Relaxed structures: C2/m Zn2V2O7(110) on I4/mmm Li2CN2(101)

2 cells of Zn2V2O7(110) on 3 of Li2CN2(101), with [1-10] along [11-1]; the film is strained by +3.8% and −5.0% in the plane and +0.7% along its normal. The learned potential PET-MAD placed the film on the substrate, for up to three pairs of terminations. DFT then relaxed up to 6 Å on each side of the interface, with the rest of the substrate held and the rest of the film rigid, and the same atoms of each slab alone.

The interface (18 C, 36 Li, 36 N, 56 O, 16 V and 16 Zn atoms), relaxed in r2SCAN+rVV10:
178
Lattice="-1.8176 4.7268 0 -9.088 -4.7268 0 0 0 53.76" pbc="T T F"
Li -7.27 -0.451 7.216
Li -3.635 -0.451 7.216
Li -1.818 4.276 7.216
N -9.085 -1.202 7.507
N -5.45 -1.202 7.507
N -3.633 3.525 7.507
C -9.087 -2.346 7.934
C -5.452 -2.347 7.934
C -3.634 2.38 7.934
N -9.088 -3.498 8.368
N -7.27 1.229 8.368
N -3.635 1.228 8.368
Li -9.087 0.399 8.77
Li -5.452 0.399 8.77
Li -1.817 0.399 8.77
Li -9.091 -3.586 10.43
Li -7.273 1.141 10.43
Li -3.638 1.141 10.43
N -9.089 0.27 10.822
N -5.454 0.27 10.822
N -1.819 0.27 10.822
C -9.089 -0.865 11.282
C -5.454 -0.865 11.282
C -1.819 -0.865 11.282
N -9.088 -2 11.743
N -5.453 -2 11.743
N -3.635 2.727 11.743
Li -7.27 -2.879 12.109
Li -5.453 1.848 12.109
Li -1.818 1.848 12.109
Li -9.088 -2.18 13.787
Li -5.453 -2.18 13.787
Li -3.635 2.547 13.787
N -7.27 -3.058 14.152
N -5.453 1.669 14.152
N -1.818 1.669 14.152
C -9.088 0.533 14.626
C -5.453 0.533 14.626
C -1.818 0.533 14.626
N -9.088 -0.603 15.099
N -5.453 -0.603 15.099
N -1.818 -0.603 15.099
Li -7.27 -1.481 15.464
Li -3.635 -1.481 15.464
Li -1.818 3.246 15.464
Li -9.088 -0.782 17.142
Li -5.453 -0.782 17.142
Li -1.818 -0.782 17.142
N -7.27 -1.66 17.508
N -3.635 -1.66 17.508
N -1.818 3.067 17.508
C -7.27 -2.796 17.981
C -5.453 1.931 17.981
C -1.818 1.931 17.981
N -9.088 0.795 18.454
N -5.453 0.795 18.454
N -1.818 0.795 18.454
Li -7.27 -0.083 18.82
Li -3.635 -0.083 18.82
Li -1.818 4.644 18.82
Li -9.088 0.616 20.498
Li -5.453 0.616 20.498
Li -1.818 0.616 20.498
N -3.644 -0.284 20.87
N -7.261 -0.212 20.861
N -1.82 4.472 20.872
C -7.262 -1.36 21.297
C -1.851 3.326 21.313
C -3.613 -1.402 21.378
N -7.264 -2.506 21.733
N -1.876 2.179 21.75
N -5.404 2.208 21.889
Li -9.084 -3.343 22.118
Li -3.65 1.273 22.195
Li -7.266 1.366 22.175
Li -7.286 -2.589 23.794
Li -1.825 2.039 23.761
Li -5.467 2.018 23.965
N -9.089 -3.405 24.158
N -7.29 1.277 24.198
N -3.636 1.059 24.327
C -9.13 -4.594 24.476
C -7.316 0.121 24.63
N -1.898 3.683 24.787
C -3.617 0.018 24.953
N -7.343 -1.026 25.05
Li -9.202 -1.763 25.352
Li -3.486 2.824 25.536
Li -5.66 -1.938 25.61
N -3.591 -1.066 25.574
O -7.867 1.576 27.111
O -9.539 -2.224 27.239
O -5.296 0.371 27.316
O -3.238 3.116 27.381
Zn -3.443 -0.821 27.57
Zn -7.867 -3.022 27.706
V -6.543 1.094 28.108
V -1.746 3.216 28.122
O -10.403 0.085 28.587
O -5.931 2.514 28.89
O -2.81 0.07 29.219
O -7.113 0.019 29.366
O -7.482 -2.594 29.615
O -1.939 2.52 29.701
V -2.558 1.055 30.517
Zn -8.283 -4.29 30.62
V -7.237 -1.239 30.58
Zn -5.619 2.668 30.842
O -4.02 1.586 31.194
O -5.645 -1.236 31.324
O -8.684 -0.721 31.346
O -0.971 0.871 31.386
O -3.011 -0.571 32.002
O -7.547 -2.853 32.138
O -6.438 1.271 32.25
O -1.945 3.461 32.437
Zn -9.445 -2.294 32.715
Zn -4.901 0.069 32.715
V -6.05 -2.912 33.019
V -1.506 -0.548 33.019
O -5.79 -1.532 33.971
O -1.246 0.831 33.971
O -8.245 0.654 34.277
O -3.701 3.017 34.277
O -8.875 -1.887 34.581
O -4.331 0.476 34.581
V -8.617 -0.507 35.533
V -4.073 1.856 35.533
Zn -5.218 -1.122 35.835
Zn -0.674 1.242 35.835
O -10.012 0.122 36.267
O -5.468 2.486 36.267
O -7.09 -0.471 36.436
O -2.546 1.893 36.436
O -9.033 -2.048 37.187
O -4.489 0.315 37.187
O -6.116 -2.643 37.354
O -1.572 -0.28 37.354
Zn -6.358 0.976 37.782
Zn -1.814 3.339 37.782
V -7.507 -2.005 38.086
V -2.963 0.358 38.086
O -7.247 -0.625 39.038
O -2.703 1.738 39.038
O -7.884 -3.166 39.345
O -3.34 -0.803 39.345
O -10.332 -0.981 39.648
O -5.788 1.383 39.648
V -10.074 0.4 40.6
V -5.53 2.763 40.6
Zn -6.674 -0.215 40.902
Zn -2.13 2.149 40.902
O -5.107 -1.334 41.334
O -0.563 1.029 41.334
O -8.554 0.426 41.486
O -4.01 2.79 41.486
O -5.966 1.224 42.293
O -1.422 3.587 42.293
O -7.491 -1.706 42.362
O -2.947 0.658 42.362
Zn -5.972 -2.838 42.925
Zn -1.428 -0.474 42.925
V -8.916 -1.116 43.088
V -4.372 1.247 43.088
O -8.614 0.249 44.034
O -4.07 2.613 44.034
O -9.185 -2.306 44.322
O -4.641 0.058 44.322
O -5.621 -2.398 44.943
O -1.077 -0.034 44.943
V -5.1 -0.94 45.688
V -0.556 1.424 45.688
Zn -8.145 0.711 45.91
Zn -3.601 3.075 45.91
O -6.448 -0.184 46.417
O -1.904 2.179 46.417
O -8.183 -3.582 46.521
O -3.639 -1.219 46.521

The strained slab of C2/m Zn2V2O7(110) alone (56 O, 16 V and 16 Zn atoms), relaxed in r2SCAN+rVV10:
88
Lattice="-1.8176 4.7268 0 -9.088 -4.7268 0 0 0 33.6" pbc="T T F"
O -7.924 1.099 7.086
O -3.381 3.46 7.086
O -9.669 -2.306 7.202
O -5.125 0.058 7.202
Zn -7.961 -3.194 7.697
Zn -3.418 -0.831 7.696
V -6.468 0.827 7.93
V -1.923 3.19 7.929
O -10.481 -0.084 8.674
O -5.936 2.279 8.676
O -6.932 -0.154 9.299
O -2.386 2.21 9.3
O -7.492 -2.716 9.562
O -2.949 -0.352 9.561
V -7.199 -1.361 10.527
V -2.655 1.002 10.527
Zn -10.135 0.365 10.687
Zn -5.591 2.728 10.688
O -5.602 -1.341 11.31
O -8.625 -0.77 11.253
O -1.058 1.021 11.311
O -4.08 1.593 11.254
O -7.561 -2.905 12.113
O -3.017 -0.542 12.113
O -6.463 1.212 12.286
O -1.919 3.575 12.286
Zn -9.439 -2.278 12.706
Zn -4.895 0.086 12.706
V -6.044 -2.895 13.011
V -1.5 -0.532 13.011
O -5.784 -1.516 13.963
O -1.24 0.848 13.963
O -8.239 0.67 14.269
O -3.695 3.034 14.269
O -8.869 -1.871 14.572
O -4.325 0.493 14.572
V -8.611 -0.491 15.525
V -4.066 1.873 15.525
Zn -5.211 -1.105 15.827
Zn -0.667 1.258 15.827
O -10.006 0.139 16.258
O -5.462 2.502 16.258
O -7.084 -0.454 16.427
O -2.54 1.909 16.427
O -9.027 -2.032 17.179
O -4.483 0.331 17.179
O -6.11 -2.627 17.346
O -1.566 -0.264 17.346
Zn -6.352 0.993 17.773
Zn -1.808 3.356 17.773
V -7.5 -1.989 18.078
V -2.957 0.375 18.078
O -7.241 -0.609 19.03
O -2.697 1.754 19.03
O -7.878 -3.15 19.336
O -3.334 -0.787 19.336
O -10.326 -0.964 19.64
O -5.782 1.399 19.64
V -10.067 0.416 20.592
V -5.523 2.78 20.592
Zn -6.668 -0.198 20.894
Zn -2.124 2.165 20.894
O -5.101 -1.318 21.325
O -0.557 1.046 21.325
O -8.547 0.443 21.478
O -4.003 2.806 21.478
O -5.96 1.24 22.285
O -1.416 3.604 22.285
O -7.484 -1.689 22.353
O -2.94 0.674 22.353
Zn -5.966 -2.821 22.916
Zn -1.422 -0.458 22.916
V -8.91 -1.099 23.079
V -4.366 1.264 23.079
O -8.608 0.266 24.025
O -4.064 2.629 24.025
O -9.179 -2.289 24.314
O -4.635 0.074 24.314
O -5.615 -2.381 24.935
O -1.071 -0.018 24.935
V -9.638 -3.287 25.68
V -5.094 -0.923 25.68
Zn -8.139 0.728 25.902
Zn -3.595 3.091 25.902
O -6.442 -0.168 26.409
O -1.898 2.196 26.409
O -8.177 -3.566 26.513
O -3.633 -1.202 26.513
